Relaxed structures: PdIn on BeTe(001)

The contact is strained to fit the semiconductor's face, in one or more orientations, and the learned potential PET-MAD chose the terminations. DFT then relaxed each cell, with the semiconductor's middle held.

A periodic cell with two interfaces (Be48In32Pd30Te54), relaxed in r2SCAN:
164
Lattice="-8.0047 0 0 -4.0024 -12.0071 0 3.1522 1.6765 37.1612" pbc="T T T"
Te -8.005 -10.006 0
Te -4.002 -10.006 0
Te -8.005 -6.003 0
Te -4.002 -6.003 0
Te -8.005 -2.001 0
Te -4.002 -2.001 0
Be -10.006 -10.006 1.415
Be -6.003 -10.006 1.415
Be -6.004 -6.003 1.415
Be -2.001 -6.003 1.415
Be -6.003 -2.001 1.415
Be -2.001 -2.001 1.415
Te -10.006 -8.005 2.83
Te -6.003 -8.005 2.83
Te -6.003 -4.002 2.83
Te -2.001 -4.002 2.83
Te -6.003 0 2.83
Te -2.001 0 2.83
Be -8.005 -8.005 4.245
Be -4.002 -8.005 4.245
Be -8.005 -4.002 4.245
Be -4.002 -4.002 4.245
Be -4.002 0 4.245
Be 0 0 4.245
Te -8.008 -10.004 5.658
Te -4.005 -10.008 5.652
Te -8.003 -6.001 5.681
Te -3.999 -6.002 5.657
Te -8.007 -2.01 5.672
Te -4.001 -2.006 5.655
Be -10.014 -10.02 7.068
Be -6.003 -9.999 7.065
Be -5.982 -5.983 7.09
Be -2.016 -6.006 7.094
Be -5.992 -2.037 7.079
Be -2.014 -2.007 7.087
Te -10.027 -8.038 8.503
Te -5.982 -7.996 8.479
Te -5.967 -4.007 8.544
Te -2.02 -4.005 8.52
Te -6.009 -0.031 8.461
Te -2.018 0.022 8.487
Be -7.967 -7.931 9.863
Be -7.984 -4.016 9.914
Be 0.019 -0.106 9.87
Be -4.05 -0.018 9.897
Be -4.039 -8.01 9.954
Be -3.993 -3.995 10.035
Te -4.033 -10.13 11.339
Te -8.089 -9.944 11.26
Te -8.242 -6.004 11.279
Te -0.242 -2.037 11.291
Te -3.886 -6.06 11.408
Te -3.854 -1.924 11.391
In -2.092 -8.765 13.143
In -6.146 -1.574 13.109
In -6.191 -10.99 13.171
In -6.167 -6.278 13.166
Pd -3.433 -6.488 14.115
Pd -3.469 -1.343 14.094
Pd -3.504 -11.172 14.15
Pd -7.499 -8.625 14.298
Pd -7.233 -3.925 14.352
In -4.576 -3.922 14.8
In -0.828 -1.646 14.805
In -8.806 -6.174 14.907
In -8.856 -11.114 14.992
In -4.842 -8.727 14.964
Pd -6.128 -11.222 15.871
Pd -2.099 -8.672 15.865
Pd -2.034 -3.893 15.874
Pd -6.181 -1.472 15.874
Pd -6.117 -6.311 15.967
In -3.379 -6.283 16.808
In -3.448 -1.572 16.794
In -3.444 -11.083 16.863
In -7.405 -8.759 16.964
In -7.379 -3.908 16.986
Pd -4.671 -8.611 17.727
Pd -4.661 -3.977 17.703
Pd -0.748 -1.458 17.692
Pd -8.681 -6.383 17.773
Pd -4.725 0.767 17.776
In -6.035 -11.1 18.681
In -2.024 -8.773 18.699
In -2.005 -3.91 18.669
In -6.054 -1.582 18.666
In -6.012 -6.315 18.752
Pd -3.277 -6.326 19.547
Pd -3.378 -1.503 19.551
Pd 0.642 0.801 19.638
Pd -7.374 -8.656 19.737
Pd -7.365 -3.994 19.79
In -4.661 -8.683 20.481
In -4.668 -3.946 20.471
In -0.652 -1.548 20.505
In -4.612 0.905 20.529
In -0.694 -6.316 20.636
Pd -2.025 -3.927 21.405
Pd -5.923 -1.413 21.42
Pd -2.012 -8.646 21.465
Pd -1.879 0.866 21.451
Pd -6.099 -6.32 21.566
In -3.103 -10.95 22.486
In -3.125 -1.66 22.453
In -7.491 -8.684 22.551
In -3.053 -6.295 22.59
In -7.524 -3.975 22.585
Pd -4.617 -8.608 23.117
Pd -4.616 -4.015 23.106
Pd -0.393 -1.321 23.193
Pd -4.388 0.696 23.206
Pd -8.416 -6.362 23.765
In -5.869 -10.78 24.13
In -5.865 -1.835 24.087
In -5.77 -6.316 24.26
Te -8.753 -8.319 25.702
Te -0.763 -4.351 25.67
Te -4.778 -8.447 25.911
Te -4.779 -4.179 25.895
Te -0.866 -0.639 25.901
Te -4.871 0 25.909
Be -6.888 -8.32 27.22
Be -2.679 -8.267 27.195
Be -2.687 -4.38 27.185
Be -6.896 -4.325 27.199
Be -2.88 -0.409 27.295
Be 1.12 -0.226 27.297
Te -6.813 -6.318 28.648
Te 1.153 -2.306 28.646
Te -6.845 -10.344 28.654
Te -2.844 -10.261 28.683
Te -2.81 -6.322 28.65
Te -2.843 -2.388 28.676
Be -8.84 -10.335 30.089
Be -4.855 -10.302 30.091
Be -4.831 -6.323 30.067
Be -0.812 -6.324 30.068
Be -4.857 -2.35 30.083
Be -0.837 -2.317 30.087
Te -4.852 -8.314 31.502
Te -0.84 -8.326 31.495
Te -4.852 -4.335 31.501
Te -0.841 -4.325 31.495
Te -4.85 -0.335 31.492
Te -0.847 -0.313 31.493
Be -6.854 -8.329 32.916
Be -2.851 -8.329 32.916
Be -6.854 -4.327 32.916
Be -2.851 -4.327 32.916
Be -2.851 -0.325 32.916
Be 1.151 -0.325 32.916
Te -6.854 -10.331 34.331
Te -2.851 -10.331 34.331
Te -6.854 -6.328 34.331
Te -2.851 -6.328 34.331
Te -2.851 -2.326 34.331
Te 1.151 -2.326 34.331
Be -8.855 -10.331 35.746
Be -4.853 -10.331 35.746
Be -4.853 -6.328 35.746
Be -0.85 -6.328 35.746
Be -4.853 -2.326 35.746
Be -0.85 -2.326 35.746

A periodic cell with two interfaces (Be40In36Pd33Te46), relaxed in r2SCAN:
155
Lattice="4.0024 8.0047 0 -8.0047 4.0024 0 -1.0245 -2.9087 41.2751" pbc="T T T"
Te -4.002 2.001 0
Te 0 2.001 0
Te -4.002 6.003 0
Te 0 6.003 0
Te -4.002 10.006 0
Be -2.001 2.001 1.415
Be -6.003 6.003 1.415
Be -2.001 6.004 1.415
Be 2.001 6.003 1.415
Be -2.001 10.006 1.415
Te -6.003 4.002 2.83
Te -2.001 4.002 2.83
Te 2.001 4.002 2.83
Te -2.001 8.005 2.83
Te 2.001 8.005 2.83
Be 0 0 4.245
Be -4.002 4.002 4.245
Be 0 4.002 4.245
Be -4.002 8.005 4.245
Be 0 8.005 4.245
Te -4.009 1.997 5.653
Te 0.006 2.003 5.65
Te -3.997 6.003 5.656
Te 0 6.005 5.682
Te -4.01 10.006 5.654
Be -1.999 1.997 7.052
Be -5.995 6.005 7.066
Be -2.014 6.004 7.098
Be 2.013 6.006 7.098
Be -2.015 10 7.065
Te -6.011 3.998 8.476
Te -2.037 3.967 8.483
Te 2.016 3.982 8.495
Te -2.02 8.028 8.501
Te 2.042 8.036 8.498
Be 0.044 0.004 9.948
Be -4.043 3.985 9.916
Be -0.028 3.981 9.862
Be 0.023 8.028 9.87
Be -4.009 7.997 9.97
Te 0.012 6.004 11.108
Te -4.139 5.947 11.298
Te -3.879 10.032 11.349
Te -4.032 1.943 11.357
Te 0.037 2.077 11.362
In -2.003 2.053 13.468
In 1.42 2.906 13.778
In -3.13 5.273 13.84
In -0.017 6.058 13.829
In -1.45 9.189 13.767
In 3.095 6.862 13.869
Pd -4.028 8.087 14.025
Pd -1.06 3.941 15.233
Pd 1.014 8.182 15.212
Pd -0.088 1.064 15.422
Pd -3.937 3.057 15.406
Pd 1.819 5.056 15.585
Pd -1.868 7.067 15.565
Pd -4.995 5.94 15.688
Pd -3.006 10.195 15.697
In -4.018 8.071 17.054
In -4.911 1.097 17.181
In -2.017 2.052 17.174
In 0.886 3.019 17.182
In -6.008 4.064 17.227
In -2.937 5.003 17.231
In 2.915 7.118 17.218
In -0.025 6.065 17.254
Pd -7.021 2.036 18.826
Pd 1.976 5.017 18.815
Pd -5.021 6.085 18.815
Pd -2.032 7.12 18.809
Pd -2.984 0.091 19.01
Pd -0.027 1.049 18.969
Pd -3.973 3.058 18.978
Pd -1.017 4.032 19
In -0.993 -0.993 20.649
In -5.048 1.055 20.631
In -5.989 4.067 20.64
In -0.048 6.066 20.645
In -4.048 8.045 20.614
In -1.975 2.081 20.716
In 1.017 3.056 20.679
In -3.035 5.11 20.652
Pd -3.012 0.04 22.315
Pd -7.019 2.051 22.347
Pd 0.042 1.003 22.387
Pd -4.009 3.029 22.365
Pd -0.99 4.095 22.443
Pd 1.939 5.097 22.418
Pd -2.056 7.101 22.401
Pd -5.048 6.077 22.46
In -3.031 5.05 24.031
In -1.023 -0.925 24.121
In -5.011 1.052 24.098
In -1.976 1.961 24.056
In -5.972 3.992 24.133
In -0.064 6.137 24.135
In -4.064 8.148 24.059
In 0.977 3.058 24.151
Pd -1.051 4.018 25.671
Pd -4.995 6.114 25.709
Pd -3.887 2.923 25.785
Pd 1.828 5.144 25.832
Pd -2.16 7.162 25.79
Pd 0.159 0.994 25.852
Pd -6.961 2.044 25.875
Pd -3.14 0.036 25.963
Te -3.043 5.046 27.331
In -1.005 -0.934 27.402
In -1.828 1.961 27.419
In -4.21 8.162 27.426
In -5.049 1.093 27.676
In 0.096 5.238 27.897
In -6.187 5.062 27.985
Te -5.126 3.068 29.891
Te -1.027 3.124 29.929
Te -0.936 7.135 29.898
Te -5.008 7.097 29.968
Te -1.019 -0.894 30.164
Be -3.06 3.139 31.31
Be -2.982 7.046 31.336
Be -3.048 -0.862 31.41
Be -7.002 3.04 31.418
Be 0.97 3.094 31.37
Te -7.003 1.041 32.795
Te -3.044 1.144 32.781
Te -6.994 5.095 32.785
Te -3.023 5.088 32.772
Te 0.942 5.095 32.785
Be -5.022 1.093 34.221
Be -1.022 1.107 34.184
Be -5.019 5.104 34.209
Be -1.031 5.083 34.211
Be -5.029 9.082 34.186
Te -1.025 -0.908 35.593
Te -5.028 3.1 35.62
Te -1.024 3.089 35.619
Te -5.026 7.099 35.618
Te -1.022 7.09 35.619
Be -3.026 -0.908 37.03
Be -7.028 3.095 37.03
Be -3.026 3.095 37.03
Be 0.977 3.095 37.03
Be -3.026 7.097 37.03
Te -7.028 1.094 38.445
Te -3.026 1.094 38.445
Te -7.028 5.096 38.445
Te -3.026 5.096 38.445
Te 0.977 5.096 38.445
Be -5.027 1.094 39.86
Be -1.024 1.094 39.86
Be -5.027 5.096 39.86
Be -1.024 5.096 39.86
Be -5.027 9.098 39.86

A periodic cell with two interfaces (Be48In35Pd33Te54), relaxed in r2SCAN:
170
Lattice="4.0024 4.0024 0 -12.0071 12.0071 0 5.0746 -6.0044 38.3235" pbc="T T T"
Te 0 2.001 0
Te -4.002 6.003 0
Te 0 6.004 0
Te -8.005 10.006 0
Te -4.002 10.006 0
Te -8.005 14.008 0
Be -2.001 2.001 1.415
Be 2.001 2.001 1.415
Be -6.004 6.004 1.415
Be -2.001 6.003 1.415
Be -10.006 10.006 1.415
Be -6.003 10.006 1.415
Te -2.001 4.002 2.83
Te 2.001 4.002 2.83
Te -6.003 8.005 2.83
Te -2.001 8.005 2.83
Te -10.006 12.007 2.83
Te -6.003 12.007 2.83
Be 0 0 4.245
Be -4.002 4.002 4.245
Be 0 4.002 4.245
Be -8.005 8.005 4.245
Be -4.002 8.005 4.245
Be -8.005 12.007 4.245
Te -4 5.997 5.643
Te -8.012 10.012 5.649
Te -4.002 10.006 5.644
Te -0.008 1.995 5.676
Te 0.007 5.99 5.664
Te -8.018 14.014 5.665
Be -5.999 5.982 7.049
Be -6.005 10.013 7.045
Be -2.009 1.97 7.112
Be 1.991 2.013 7.098
Be -2.005 5.978 7.061
Be -10.013 10.022 7.066
Te -5.993 8.001 8.425
Te 2 0.007 8.504
Te -2.03 3.986 8.49
Te -2.001 7.978 8.456
Te -6.006 12.018 8.461
Te 1.983 3.971 8.575
Be -4.003 7.949 9.848
Be -7.981 8.023 9.826
Be -4.033 3.934 9.92
Be -8.001 12.024 9.893
Be 0.046 -0.028 9.967
Be -0.094 3.942 9.97
Te -4.047 5.966 11.23
Te -7.878 9.987 11.247
Te -3.984 9.998 11.208
Te -0.035 5.96 11.345
Te -0.15 1.961 11.41
Te 4.098 1.957 11.372
In 1.969 2.921 13.073
Pd 1.925 5.663 13.311
In -2.309 8.823 13.428
In -5.985 9.066 13.421
In -9.706 9.536 13.37
In -2.649 4.37 13.633
Pd -0.876 6.561 13.802
Pd -4.307 6.782 13.807
Pd -4.066 11.073 13.751
In -0.247 0.71 15.289
In 2.997 0.105 15.415
In 0.455 5.006 15.569
Pd -7.861 9.43 15.56
In -5.925 11.417 15.623
Pd 5.013 2.2 15.657
Pd 1.866 2.573 15.71
Pd -4.711 4.624 15.81
In -6.238 6.994 15.771
Pd -4.116 8.886 15.806
Pd -1.619 3.073 15.858
In -2.557 6.437 15.944
Pd -4.084 11.242 17.836
In 2.642 -2.266 17.892
Pd 4.614 -0.244 17.937
In 3.459 2.333 17.913
In 0.107 2.757 17.929
In -3.376 3.513 17.933
Pd 2.062 4.761 17.928
Pd -1.16 5.189 17.932
In -6.005 9.169 17.934
Pd 1.458 0.294 18
Pd -4.463 6.698 17.958
In -2.483 8.692 18.03
Pd 1.85 2.632 20.145
In -2.712 6.178 20.123
In 3.019 -0.028 20.247
In -0.274 0.714 20.228
Pd 5.028 1.93 20.227
Pd -1.597 3.373 20.228
Pd -4.8 4.371 20.239
In 0.419 5.384 20.169
In -6.233 6.822 20.174
Pd -4.228 8.769 20.222
Pd -7.723 9.378 20.176
In -5.632 11.334 20.157
Pd 4.724 -0.505 22.386
Pd 1.493 0.823 22.401
In 0.198 3.282 22.375
In -3.256 3.866 22.423
In -2.463 8.401 22.423
In -6.004 8.95 22.371
Pd -3.896 10.864 22.408
In 2.631 -2.421 22.473
In 3.668 2.592 22.532
Pd 2.034 5.408 22.456
Pd -1.219 5.865 22.658
Pd -4.433 6.367 22.692
Pd -4.244 8.741 24.436
Pd 4.323 -2.701 24.515
In 3.062 0.022 24.548
Pd 1.917 2.919 24.501
Pd -1.536 3.554 24.484
In -5.616 11.233 24.643
In -0.171 1.035 24.653
In 0.513 5.59 24.846
In -6.265 6.657 24.755
Pd 5.157 1.899 24.872
In -2.864 6.1 24.914
Te -2.925 3.94 26.937
Te -2.931 8.168 26.929
Te 1.056 -0.182 27.036
Te 1.11 3.786 27.036
Te -6.929 8.262 27.049
Te 5.152 0.098 27.129
Be 3.074 -0.009 28.446
Be -0.933 3.955 28.38
Be -0.939 8.028 28.357
Be -4.904 8.07 28.39
Be 7.138 0.041 28.497
Be 3.064 3.961 28.461
Te -0.934 1.983 29.836
Te -4.915 6.027 29.782
Te -0.929 6.002 29.766
Te 3.106 -1.976 29.9
Te 3.065 1.98 29.876
Te -4.893 10.027 29.864
Be -2.921 6.007 31.213
Be 1.055 6.003 31.229
Be -2.892 10.01 31.249
Be 5.112 -1.989 31.284
Be 1.056 1.999 31.269
Be 5.081 2.001 31.278
Te -2.931 4.007 32.644
Te 5.088 -4.004 32.671
Te 1.065 0.002 32.678
Te 5.085 0.006 32.685
Te 1.065 4.01 32.661
Te -2.92 8 32.652
Be 3.073 -0.001 34.078
Be 7.076 -0.001 34.078
Be -0.929 4.002 34.078
Be 3.073 4.002 34.078
Be -4.931 8.004 34.078
Be -0.929 8.004 34.078
Te 3.073 -2.002 35.493
Te 7.076 -2.002 35.493
Te -0.929 2 35.493
Te 3.073 2 35.493
Te -4.931 6.003 35.493
Te -0.929 6.003 35.493
Be 5.075 -2.002 36.909
Be 1.072 2 36.909
Be 5.075 2 36.909
Be -2.93 6.003 36.909
Be 1.072 6.003 36.909
Be -2.93 10.005 36.909

A periodic cell with two interfaces (Be48In35Pd33Te54), relaxed in r2SCAN:
170
Lattice="8.0047 0 0 0 12.0071 0 -4.243 2.2044 38.4281" pbc="T T T"
Te 0 2.001 0
Te 4.002 2.001 0
Te 0 6.003 0
Te 4.002 6.003 0
Te 0 10.006 0
Te 4.002 10.006 0
Be 2.001 2.001 1.415
Be 6.004 2.001 1.415
Be 2.001 6.003 1.415
Be 6.004 6.003 1.415
Be 2.001 10.006 1.415
Be 6.004 10.006 1.415
Te 2.001 4.002 2.83
Te 6.003 4.002 2.83
Te 2.001 8.005 2.83
Te 6.003 8.005 2.83
Te 2.001 12.007 2.83
Te 6.003 12.007 2.83
Be 0 4.002 4.245
Be 4.002 4.002 4.245
Be 0 8.005 4.245
Be 4.002 8.005 4.245
Be 0 12.007 4.245
Be 4.002 12.007 4.245
Te 0.004 2.01 5.667
Te 4.008 2.015 5.669
Te 0.011 5.996 5.657
Te 3.998 5.998 5.659
Te -0.015 10.004 5.658
Te 4.001 10 5.663
Be 2.006 2.042 7.087
Be 6.012 2.004 7.093
Be 2.005 5.99 7.092
Be 6.007 5.998 7.051
Be 1.986 9.996 7.06
Be 5.997 9.996 7.096
Te 2.002 12.021 8.433
Te 6.03 4.031 8.502
Te 1.982 7.998 8.482
Te 6.005 7.96 8.487
Te 5.993 12.007 8.511
Te 1.991 4.022 8.576
Be 4.072 4.037 9.916
Be -0.014 7.895 9.934
Be 3.986 7.96 9.879
Be 0.058 12.046 9.882
Be 3.926 12.012 9.903
Be -0.048 4.093 10.042
Te 0.195 9.985 11.169
Te 4.167 9.965 11.23
Te -0.229 2.009 11.29
Te 3.938 2.004 11.315
Te 3.917 6.017 11.337
Te -0.031 6.072 11.551
In 1.896 2.951 13.226
Pd 2.067 5.936 13.291
In 2.245 8.819 13.266
In 5.685 6.976 13.382
In -0.461 10.782 13.75
In 4.885 12.749 13.738
Pd 4.864 9.854 13.804
Pd -0.437 1.496 13.886
Pd 2.234 11.766 13.981
In 3.57 4.925 15.339
In 0.734 6.716 15.443
In 6.215 3.156 15.471
Pd 3.531 2.176 15.638
Pd 0.92 3.923 15.612
Pd 3.487 7.707 15.562
Pd 0.953 9.463 15.684
Pd 6.147 5.9 15.841
In 6.185 8.856 15.884
In 0.98 0.934 15.986
In 3.531 10.723 16.002
Pd -1.744 11.795 15.962
Pd 2.205 5.824 17.718
Pd 4.816 4.003 17.822
Pd -0.316 7.729 17.839
In 4.866 1.066 17.939
In 2.208 2.942 17.925
In 4.788 6.955 17.945
In -0.419 4.737 17.966
In 2.313 8.8 17.977
In -0.309 10.742 18.072
Pd -0.393 1.559 18.233
Pd 2.256 11.929 18.187
Pd 4.987 10.314 18.266
Pd -1.742 6.116 20.015
In 1.033 6.773 20.084
Pd 3.537 1.919 20.241
In -1.859 2.886 20.183
Pd 0.885 3.452 20.223
In 3.547 4.815 20.161
Pd 3.684 8.15 20.265
In -1.723 8.977 20.339
Pd 0.951 9.656 20.3
In 3.478 10.958 20.446
Pd -1.963 12.07 20.544
In 0.9 12.661 20.483
In -0.494 4.741 22.186
In 4.864 6.689 22.273
Pd -0.357 7.541 22.33
Pd 2.174 5.77 22.423
Pd -0.534 1.786 22.532
In 2.233 2.82 22.522
Pd 4.871 3.615 22.557
In 2.133 8.726 22.56
Pd 4.698 10.054 22.728
In -0.637 10.915 22.686
In 4.637 12.805 22.844
Pd 2.047 11.481 22.862
Pd -1.725 5.725 24.358
Pd 0.792 3.947 24.476
Pd 3.637 7.598 24.531
In -1.823 8.567 24.457
In 3.595 4.919 24.665
Pd 0.623 9.69 24.728
In -1.732 2.748 24.833
In 0.904 6.723 24.763
In 1.027 13.149 24.793
Pd 3.626 2.182 25.03
In 3.279 10.273 25.145
Te -0.419 4.3 27.014
Te -0.211 11.985 27.048
Te 3.775 12.316 27.008
Te 0.002 8.22 27.089
Te 3.855 8.073 27.193
Te 3.604 4.038 27.293
Be -2.204 12.25 28.442
Be -2.333 4.209 28.528
Be 1.567 4.169 28.542
Be -2.116 8.186 28.469
Be 1.743 12.204 28.468
Be 1.891 8.21 28.593
Te -2.256 2.196 29.92
Te 1.691 2.174 29.938
Te -2.225 6.21 29.934
Te -2.183 10.221 29.872
Te 1.83 10.229 29.944
Te 1.728 6.185 29.956
Be 3.732 2.201 31.331
Be 3.76 6.199 31.347
Be -0.205 10.221 31.333
Be 3.82 10.215 31.343
Be -0.275 2.181 31.37
Be -0.25 6.202 31.381
Te -0.246 4.193 32.773
Te 3.762 4.199 32.759
Te -0.24 8.219 32.762
Te 3.769 8.208 32.754
Te -0.244 12.2 32.775
Te 3.77 12.213 32.759
Be -2.242 4.206 34.183
Be 1.76 4.206 34.183
Be -2.242 8.208 34.183
Be 1.76 8.208 34.183
Be -2.242 12.21 34.183
Be 1.76 12.21 34.183
Te -2.242 2.204 35.598
Te 1.76 2.204 35.598
Te -2.242 6.207 35.598
Te 1.76 6.207 35.598
Te -2.242 10.209 35.598
Te 1.76 10.209 35.598
Be -0.241 2.204 37.013
Be 3.762 2.204 37.013
Be -0.241 6.207 37.013
Be 3.762 6.207 37.013
Be -0.241 10.209 37.013
Be 3.762 10.209 37.013
